Relaxed structures from a DFT study of interstitial C at the coincidence interface of B20 CoSi(001) with Ti-terminated TiN(111)

They can include metastable forms and reference structures, such as a clean host or a free molecule. Learned potentials proposed many of the starting structures, and made any amorphous part.

A slab (CCo72N45Si72Ti60, net moment 8.7 μB), relaxed in r2SCAN with the first 54 atoms held:
250
Lattice="8.7644 0 0 -4.3822 13.1466 0 0 0 34.04" pbc="T T F"
N 2.917 3.534 12.516
N 0.014 3.611 12.501
N -1.472 6.168 12.519
N 1.44 6.208 12.533
N 4.38 0.949 12.618
N 1.45 0.997 12.553
N 7.294 0.954 12.572
N 5.823 3.569 12.569
N 4.365 6.162 12.551
N -0.006 8.824 12.609
N 2.901 8.774 12.597
N 5.819 8.817 12.614
N -1.475 11.44 12.634
N 4.403 11.509 12.608
N 1.457 11.472 12.668
Ti 7.329 2.768 13.596
Ti 2.895 5.268 13.582
Ti 2.973 10.552 13.641
Ti 0.004 0.122 13.714
Ti 2.877 0.099 13.688
Ti -0.015 5.352 13.735
Ti -1.472 7.897 13.672
Ti 5.854 0.094 13.85
Ti 4.371 2.693 13.777
Ti 1.453 2.789 13.754
Ti 5.835 5.296 13.75
Ti 1.444 7.903 13.841
Ti 4.337 7.865 13.765
Ti -2.953 10.542 13.784
Ti -0.01 10.596 13.877
Si 2.731 1.835 15.731
Co -0.924 4.048 15.664
Co 3.558 4.154 15.66
Si 2.69 6.474 15.738
Si 6.923 1.785 15.807
Si -1.687 6.347 15.753
Co -0.784 8.612 15.798
Co 3.519 8.699 15.791
Co -0.718 12.825 15.825
Co 3.406 12.785 15.813
Si -1.666 10.73 15.935
Si 2.469 10.727 15.968
Si 1.313 4.169 16.13
Si -3.056 12.839 16.119
Si 5.69 4.057 16.34
Si 5.723 8.518 16.328
Co 0.435 1.923 16.429
Co 0.453 6.366 16.543
Co 4.849 6.366 16.525
Si 1.326 8.508 16.544
Co 4.838 10.729 16.612
Si 1.307 12.811 16.645
Co 4.795 1.92 16.656
Co 0.402 10.696 16.824
Ti -0.01 0.081 6.525
Ti 2.912 0.08 6.527
Ti 5.834 0.082 6.527
Ti 1.451 2.716 6.506
Ti 4.373 2.715 6.508
Ti 7.297 2.717 6.51
Ti -0.01 5.357 6.502
Ti 2.912 5.357 6.504
Ti 5.835 5.36 6.505
Ti -1.47 7.991 6.52
Ti 1.449 7.992 6.52
Ti 4.374 7.991 6.52
Ti -2.931 10.608 6.531
Ti -0.01 10.608 6.534
Ti 2.913 10.61 6.536
N -0.01 1.831 7.635
N 2.916 1.831 7.636
N 5.834 1.831 7.638
N -1.472 4.468 7.623
N 1.454 4.469 7.624
N 4.373 4.469 7.624
N -0.011 7.105 7.639
N 2.913 7.104 7.637
N 5.833 7.106 7.642
N -1.47 9.73 7.661
N 1.451 9.73 7.662
N 4.371 9.729 7.66
N 2.91 12.35 7.658
N -2.928 12.35 7.658
N -0.009 12.35 7.66
Ti -0.012 3.582 8.833
Ti 2.918 3.58 8.838
Ti 5.832 3.575 8.835
Ti -1.471 6.214 8.844
Ti 1.453 6.214 8.834
Ti 4.37 6.211 8.841
Ti 4.373 0.946 8.862
Ti 7.294 0.949 8.858
Ti 1.454 0.953 8.853
Ti -2.93 8.847 8.875
Ti -0.011 8.845 8.874
Ti 2.91 8.843 8.872
Ti -1.464 11.473 8.884
Ti 1.45 11.469 8.883
Ti 4.373 11.471 8.874
N -0.009 0.074 10.124
N 2.921 0.064 10.126
N 5.829 0.068 10.136
N 1.457 2.704 10.092
N 4.378 2.697 10.097
N 7.291 2.704 10.094
N -0.009 5.345 10.091
N 2.915 5.334 10.084
N 5.83 5.337 10.091
N -1.475 7.966 10.121
N 1.448 7.971 10.124
N 4.372 7.966 10.118
N -2.929 10.59 10.139
N 2.909 10.589 10.141
N -0.009 10.589 10.151
Ti 0.006 1.829 11.339
Ti 1.438 4.448 11.306
Ti 4.392 4.443 11.346
Ti -1.482 4.471 11.341
Ti 2.917 1.825 11.356
Ti 5.827 1.812 11.358
Ti -0.004 7.092 11.362
Ti 2.906 7.094 11.361
Ti 5.819 7.078 11.368
Ti -1.464 9.723 11.417
Ti 1.437 9.722 11.421
Ti 4.372 9.714 11.395
Ti -2.937 12.325 11.366
Ti 0.008 12.326 11.438
Ti 2.908 12.355 11.401
Co 2.559 0.956 17.848
Co -1.781 5.375 17.843
Co 2.594 5.377 17.804
Co 7.019 0.996 17.944
Si -0.875 3.223 17.877
Si 3.454 3.244 17.881
Si -0.891 7.612 17.942
Si 3.507 7.629 17.928
Co -1.811 9.732 17.967
Co 2.616 9.761 18.012
Si -0.924 12.004 18.042
Si 3.509 11.985 18.013
Si 0.465 1.037 18.704
Si 0.474 5.405 18.674
Si 4.842 5.407 18.675
Si 4.834 1.044 18.779
Co 1.345 3.159 18.756
Co 5.74 3.174 18.785
Co 1.359 7.542 18.812
Co 5.729 7.537 18.801
Si 4.842 9.794 18.777
Si 0.469 9.781 18.859
Co -3.043 11.928 18.862
Co 1.355 11.946 18.905
Co -0.843 4.101 20.04
Co 3.519 4.1 20.033
Si 2.641 1.866 20.121
Si 7.045 1.873 20.14
Si -1.722 6.222 20.114
Si 2.664 6.226 20.11
Co -0.863 8.453 20.111
Co 3.537 8.461 20.109
Co -0.873 12.878 20.129
Co 3.543 12.877 20.127
Si -1.735 10.61 20.191
Si 2.67 10.622 20.203
Si 1.29 4.049 20.918
Si 5.668 4.053 20.919
Co 0.421 1.914 21
Co 4.788 1.914 20.997
Co 0.42 6.279 20.984
Co 4.797 6.275 20.981
Si 1.298 8.412 20.976
Si 5.672 8.412 20.969
Co 4.803 10.664 21.05
Si -3.103 12.815 20.988
Si 1.278 12.821 20.999
Co 0.41 10.664 21.051
Co 2.598 0.996 22.288
Co 6.99 0.997 22.287
Si -0.903 3.235 22.31
Si 3.474 3.234 22.312
Co -1.776 5.364 22.263
Co 2.609 5.364 22.263
Si -0.9 7.593 22.337
Si 3.49 7.597 22.345
Co -1.783 9.736 22.319
Co 2.612 9.741 22.32
Si -0.916 11.988 22.363
Si 3.476 11.992 22.364
Si 0.459 1.042 23.148
Si 4.838 1.042 23.144
Si 0.473 5.412 23.122
Si 4.851 5.411 23.127
Co 1.336 3.18 23.185
Co 5.713 3.18 23.178
Co 1.342 7.554 23.211
Co 5.717 7.552 23.217
Si 0.472 9.796 23.171
Si 4.853 9.791 23.195
Co -3.057 11.934 23.244
Co 1.333 11.947 23.228
Si 2.646 1.872 24.546
Si 7.032 1.885 24.522
Co -0.838 4.106 24.457
Co 3.543 4.103 24.464
Si -1.722 6.236 24.532
Si 2.659 6.237 24.541
Co -0.83 8.477 24.483
Co 3.55 8.48 24.513
Co -0.857 12.872 24.49
Co 3.528 12.878 24.509
Si -1.735 10.614 24.573
Si 2.654 10.625 24.574
Si 1.285 4.047 25.345
Si 5.668 4.033 25.341
Co 0.402 1.911 25.362
Co 4.777 1.894 25.375
Co 0.416 6.26 25.351
Co 4.79 6.258 25.367
Si 1.287 8.412 25.372
Si 5.673 8.402 25.392
Co 0.402 10.654 25.393
Si -3.094 12.827 25.356
Si 1.253 12.822 25.364
Co 4.8 10.626 25.49
Co 6.974 1.036 26.642
Co -1.738 5.327 26.624
Co 2.649 5.326 26.639
Co 2.631 0.959 26.664
Co -1.685 9.68 26.663
Co 2.616 9.734 26.698
Si 3.465 12.212 26.797
Si -0.858 3.219 26.919
Si 3.515 3.189 26.921
Si -0.823 7.521 26.904
Si 3.548 7.524 26.944
Si -0.886 11.957 26.922
Co 5.702 3.141 27.487
Co 1.327 3.167 27.483
Si 0.503 5.348 27.526
Si 4.866 5.295 27.521
Co 5.754 7.387 27.508
Co 1.345 7.501 27.489
Co -3.084 11.931 27.481
Co 1.286 11.909 27.491
Si 0.493 1.048 27.55
Si 4.854 0.99 27.557
Si 0.483 9.7 27.555
C 4.086 10.705 27.553
Si 5.287 9.461 27.923

A slab (Co72N45Si72Ti60, net moment 9.4 μB), relaxed in r2SCAN with the first 54 atoms held:
249
Lattice="8.7644 0 0 -4.3822 13.1466 0 0 0 34.04" pbc="T T F"
N 2.917 3.534 12.516
N 0.014 3.611 12.501
N -1.472 6.168 12.519
N 1.44 6.208 12.533
N 4.38 0.949 12.618
N 1.45 0.997 12.553
N 7.294 0.954 12.572
N 5.823 3.569 12.569
N 4.365 6.162 12.551
N -0.006 8.824 12.609
N 2.901 8.774 12.597
N 5.819 8.817 12.614
N -1.475 11.44 12.634
N 4.403 11.509 12.608
N 1.457 11.472 12.668
Ti 7.329 2.768 13.596
Ti 2.895 5.268 13.582
Ti 2.973 10.552 13.641
Ti 0.004 0.122 13.714
Ti 2.877 0.099 13.688
Ti -0.015 5.352 13.735
Ti -1.472 7.897 13.672
Ti 5.854 0.094 13.85
Ti 4.371 2.693 13.777
Ti 1.453 2.789 13.754
Ti 5.835 5.296 13.75
Ti 1.444 7.903 13.841
Ti 4.337 7.865 13.765
Ti -2.953 10.542 13.784
Ti -0.01 10.596 13.877
Si 2.731 1.835 15.731
Co -0.924 4.048 15.664
Co 3.558 4.154 15.66
Si 2.69 6.474 15.738
Si 6.923 1.785 15.807
Si -1.687 6.347 15.753
Co -0.784 8.612 15.798
Co 3.519 8.699 15.791
Co -0.718 12.825 15.825
Co 3.406 12.785 15.813
Si -1.666 10.73 15.935
Si 2.469 10.727 15.968
Si 1.313 4.169 16.13
Si -3.056 12.839 16.119
Si 5.69 4.057 16.34
Si 5.723 8.518 16.328
Co 0.435 1.923 16.429
Co 0.453 6.366 16.543
Co 4.849 6.366 16.525
Si 1.326 8.508 16.544
Co 4.838 10.729 16.612
Si 1.307 12.811 16.645
Co 4.795 1.92 16.656
Co 0.402 10.696 16.824
Ti -0.01 0.082 6.526
Ti 2.912 0.08 6.528
Ti 5.835 0.083 6.529
Ti 1.451 2.715 6.507
Ti 4.374 2.715 6.509
Ti 7.296 2.716 6.511
Ti -0.01 5.359 6.501
Ti 2.912 5.357 6.504
Ti 5.835 5.361 6.504
Ti -1.471 7.99 6.519
Ti 1.45 7.992 6.521
Ti 4.373 7.992 6.521
Ti -2.93 10.608 6.532
Ti -0.011 10.607 6.534
Ti 2.913 10.609 6.536
N -0.01 1.832 7.636
N 2.916 1.831 7.637
N 5.833 1.831 7.64
N -1.472 4.468 7.622
N 1.453 4.469 7.624
N 4.374 4.469 7.624
N -0.011 7.106 7.639
N 2.913 7.104 7.638
N 5.833 7.106 7.642
N -1.47 9.729 7.661
N 1.451 9.73 7.663
N 4.371 9.729 7.661
N 2.91 12.349 7.659
N -2.928 12.35 7.658
N -0.008 12.351 7.661
Ti -0.012 3.582 8.834
Ti 2.918 3.58 8.838
Ti 5.832 3.576 8.837
Ti -1.471 6.213 8.843
Ti 1.453 6.214 8.834
Ti 4.37 6.211 8.841
Ti 4.373 0.946 8.864
Ti 7.294 0.949 8.858
Ti 1.454 0.953 8.855
Ti -2.93 8.847 8.875
Ti -0.01 8.846 8.875
Ti 2.91 8.843 8.872
Ti -1.464 11.472 8.885
Ti 1.45 11.469 8.884
Ti 4.373 11.471 8.875
N -0.009 0.074 10.125
N 2.921 0.064 10.126
N 5.829 0.068 10.136
N 1.457 2.704 10.093
N 4.379 2.698 10.098
N 7.291 2.705 10.095
N -0.009 5.345 10.091
N 2.915 5.334 10.084
N 5.83 5.337 10.091
N -1.475 7.966 10.121
N 1.448 7.971 10.124
N 4.372 7.966 10.118
N -2.929 10.59 10.14
N 2.909 10.589 10.141
N -0.009 10.589 10.152
Ti 0.006 1.829 11.34
Ti 1.438 4.448 11.306
Ti 4.392 4.443 11.346
Ti -1.482 4.472 11.341
Ti 2.917 1.825 11.356
Ti 5.827 1.812 11.359
Ti -0.004 7.092 11.362
Ti 2.906 7.094 11.361
Ti 5.819 7.078 11.368
Ti -1.464 9.723 11.417
Ti 1.437 9.721 11.421
Ti 4.372 9.714 11.395
Ti -2.937 12.325 11.366
Ti 0.008 12.326 11.438
Ti 2.908 12.355 11.402
Co 2.559 0.958 17.848
Co -1.781 5.374 17.844
Co 2.594 5.376 17.804
Co 7.021 0.997 17.944
Si -0.875 3.224 17.879
Si 3.456 3.244 17.884
Si -0.891 7.61 17.942
Si 3.506 7.627 17.928
Co -1.81 9.732 17.966
Co 2.615 9.761 18.011
Si -0.923 12.005 18.041
Si 3.509 11.985 18.012
Si 0.465 1.039 18.705
Si 0.474 5.404 18.675
Si 4.842 5.405 18.676
Si 4.836 1.047 18.779
Co 1.346 3.16 18.759
Co 5.74 3.176 18.788
Co 1.358 7.54 18.812
Co 5.729 7.534 18.8
Si 4.842 9.792 18.774
Si 0.469 9.779 18.858
Co -3.041 11.93 18.859
Co 1.355 11.947 18.903
Co -0.842 4.101 20.044
Co 3.521 4.099 20.038
Si 2.644 1.868 20.124
Si 7.047 1.875 20.142
Si -1.722 6.219 20.117
Si 2.663 6.223 20.112
Co -0.863 8.45 20.109
Co 3.536 8.457 20.106
Co -0.87 12.882 20.125
Co 3.544 12.879 20.124
Si -1.733 10.611 20.186
Si 2.669 10.622 20.197
Si 1.29 4.048 20.924
Si 5.669 4.051 20.926
Co 0.422 1.917 21.003
Co 4.792 1.917 21.003
Co 0.419 6.274 20.989
Co 4.797 6.271 20.984
Si 1.294 8.407 20.973
Si 5.672 8.41 20.964
Co 0.41 10.665 21.047
Co 4.802 10.665 21.036
Si -3.1 12.819 20.984
Si 1.281 12.822 20.997
Co 2.602 0.997 22.29
Co 6.987 0.997 22.29
Si -0.902 3.232 22.323
Si 3.476 3.232 22.322
Co -1.777 5.359 22.271
Co 2.605 5.361 22.27
Si -0.902 7.591 22.34
Si 3.484 7.593 22.339
Co -1.782 9.736 22.307
Co 2.604 9.738 22.307
Si -0.91 11.993 22.359
Si 3.48 11.993 22.358
Si 0.468 5.411 23.136
Si 4.849 5.411 23.135
Si 0.464 1.042 23.151
Si 4.845 1.043 23.153
Co 1.337 3.18 23.197
Co 5.718 3.18 23.195
Co 1.336 7.55 23.209
Co 5.717 7.55 23.209
Si 0.467 9.792 23.168
Si 4.85 9.793 23.165
Co -3.048 11.944 23.222
Co 1.335 11.945 23.221
Co -0.844 4.104 24.474
Co 3.538 4.105 24.473
Si -1.734 6.237 24.547
Si 2.648 6.237 24.547
Co -0.844 8.479 24.488
Co 3.538 8.48 24.487
Co -0.844 12.873 24.49
Co 3.538 12.874 24.491
Si 2.646 1.866 24.553
Si 7.028 1.866 24.551
Si -1.735 10.623 24.563
Si 2.648 10.624 24.562
Co 0.399 1.888 25.376
Co 4.781 1.889 25.376
Si 1.28 4.04 25.36
Si 5.662 4.04 25.359
Co 0.4 6.264 25.372
Co 4.782 6.264 25.372
Si 1.283 8.417 25.371
Si 5.664 8.417 25.37
Co 0.4 10.648 25.385
Co 4.782 10.648 25.385
Si -3.103 12.806 25.375
Si 1.28 12.806 25.374
Co -1.741 5.333 26.649
Co 2.641 5.333 26.649
Co 2.64 0.956 26.657
Co 7.022 0.957 26.655
Co -1.741 9.714 26.661
Co 2.641 9.715 26.66
Si -0.87 3.19 26.915
Si 3.512 3.19 26.916
Si -0.869 7.566 26.917
Si 3.513 7.567 26.916
Si -0.871 11.955 26.921
Si 3.511 11.955 26.921
Si 0.497 0.957 27.54
Si 4.88 0.957 27.54
Co 1.318 3.13 27.488
Co 5.7 3.131 27.489
Si 0.498 5.335 27.534
Si 4.881 5.335 27.534
Co 1.319 7.506 27.492
Co 5.701 7.506 27.493
Si 0.499 9.715 27.544
Si 4.881 9.715 27.544
Co -3.065 11.893 27.497
Co 1.317 11.893 27.497
